Relaxed point defects in GeO (P212121)

Each is one defect in a periodic cell, named by the atoms that it adds and removes. Nearby atoms may have rearranged, and its site needn't be the most stable one. Unless it was free, the lattice is the bulk crystal's, which may come from another functional.

Ge in place of one O atom (Ge33O31, charge +1, atomic moments summing to 0.6 μB), loosely relaxed in r2SCAN:
64
Lattice="0 10.0658 0 -9.2443 5.0329 0 0 0 10.6061" pbc="T T T"
Ge -5.164 7.634 0.117
Ge -0.586 7.671 0.142
Ge -5.084 12.575 0.095
Ge -1.331 2.367 0.604
O -5.873 4.175 0.62
O -5.936 9.346 0.718
O -1.5 4.286 0.794
O -1.344 9.359 0.757
O -4.553 2.547 1.934
O -4.68 7.685 2.024
O -9.242 12.732 2.01
O -0.366 2.626 2.295
Ge -5.936 3.845 2.574
Ge -6.09 8.913 2.643
Ge -3.406 11.208 2.575
Ge -8.153 6.513 2.655
Ge -3.376 6.46 2.667
Ge -1.393 8.932 2.689
Ge -7.989 11.475 2.673
Ge -1.544 4.165 2.782
O -4.754 5.159 3.265
O -0.123 5.249 3.331
O -0.134 0.085 3.409
O -4.87 10.187 3.365
O -3.166 11.585 4.52
O -7.859 6.663 4.586
O -3.266 6.654 4.619
O -7.848 11.712 4.626
Ge -4.078 4.929 5.089
Ge -4.09 9.928 5.12
Ge -8.617 4.978 5.183
Ge -8.686 10.013 5.16
Ge -1.738 2.453 5.336
Ge -6.283 7.471 5.27
Ge -1.757 7.494 5.438
Ge -6.336 12.538 5.406
O -5.567 5.786 5.941
O -0.94 5.803 6.011
O -5.509 10.846 6.001
O -0.833 0.844 6.131
O -6.846 7.553 7.101
O -2.349 2.43 7.242
O -2.295 7.439 7.327
O -6.899 12.432 7.286
Ge -7.946 8.948 7.816
Ge -1.071 1.232 7.949
Ge -3.554 3.751 7.936
Ge -5.566 6.192 7.85
Ge -0.881 6.173 7.937
Ge -5.415 11.275 7.873
Ge -8.177 13.681 7.948
Ge -3.504 8.731 8.007
O -6.77 4.88 8.554
O -2.149 4.918 8.628
O -6.545 9.973 8.707
O -2.127 10 8.694
Ge -8.694 7.301 9.578
O -3.635 3.365 9.875
O -3.614 8.426 9.938
O -8.26 13.457 9.931
Ge -7.387 5.048 10.411
Ge -2.874 5.156 10.432
Ge -7.07 10.563 10.489
Ge -2.889 10.171 10.582

Ge in place of one O atom (Ge33O31, charge -1, atomic moments summing to 0.6 μB), loosely relaxed in r2SCAN:
64
Lattice="0 10.0658 0 -9.2443 5.0329 0 0 0 10.6061" pbc="T T T"
Ge -0.503 2.676 0.02
Ge -5.223 7.611 0.131
Ge -0.521 7.637 0.081
Ge -5.09 12.567 0.162
O -5.96 9.346 0.636
O -5.92 4.198 0.741
O -1.404 4.361 0.661
O -1.345 9.322 0.661
O -4.413 2.626 1.938
O -9.166 12.832 1.928
O -4.802 7.667 2.028
Ge -8.612 8.02 2.177
Ge -1.471 8.846 2.578
Ge -6.071 9.067 2.576
Ge -3.246 11.42 2.625
Ge -6.094 3.841 2.65
Ge -1.554 4.133 2.673
Ge -3.484 6.363 2.664
Ge -8.022 11.489 2.656
Ge -7.913 5.818 2.839
O -4.715 10.233 3.264
O -4.869 5.139 3.381
O -0.426 5.587 3.367
O -0.293 10.035 3.451
O -3.309 6.613 4.614
O -7.878 11.718 4.617
O -3.233 11.7 4.61
O -7.793 6.208 4.748
Ge -8.828 10.024 5.023
Ge -4.077 4.879 5.141
Ge -4.106 10.033 5.101
Ge -8.912 14.74 5.295
Ge -1.701 2.413 5.414
Ge -6.402 7.303 5.364
Ge -1.81 7.459 5.39
Ge -6.405 12.578 5.417
O -0.995 5.814 6.017
O -5.579 10.889 5.97
O -1.007 0.704 6.079
O -5.481 5.773 6.099
O -6.934 7.416 7.244
O -2.274 2.408 7.3
O -2.313 7.459 7.298
O -6.953 12.487 7.321
Ge -8.088 8.838 7.785
Ge -3.575 3.619 7.945
Ge -0.953 6.16 7.929
Ge -5.522 11.271 7.902
Ge -0.956 1.133 8.02
Ge -5.528 6.236 7.978
Ge -3.596 8.673 7.983
Ge -8.128 13.804 8.025
O -2.227 4.933 8.583
O -6.718 9.974 8.551
O -6.729 4.934 8.672
O -2.243 9.964 8.656
O -8.3 8.503 9.648
O -3.633 3.358 9.883
O -8.216 13.47 9.937
O -3.668 8.401 9.95
Ge -2.908 5.094 10.413
Ge -7.485 10.13 10.393
Ge -7.371 5.096 10.53
Ge -2.876 10.113 10.473
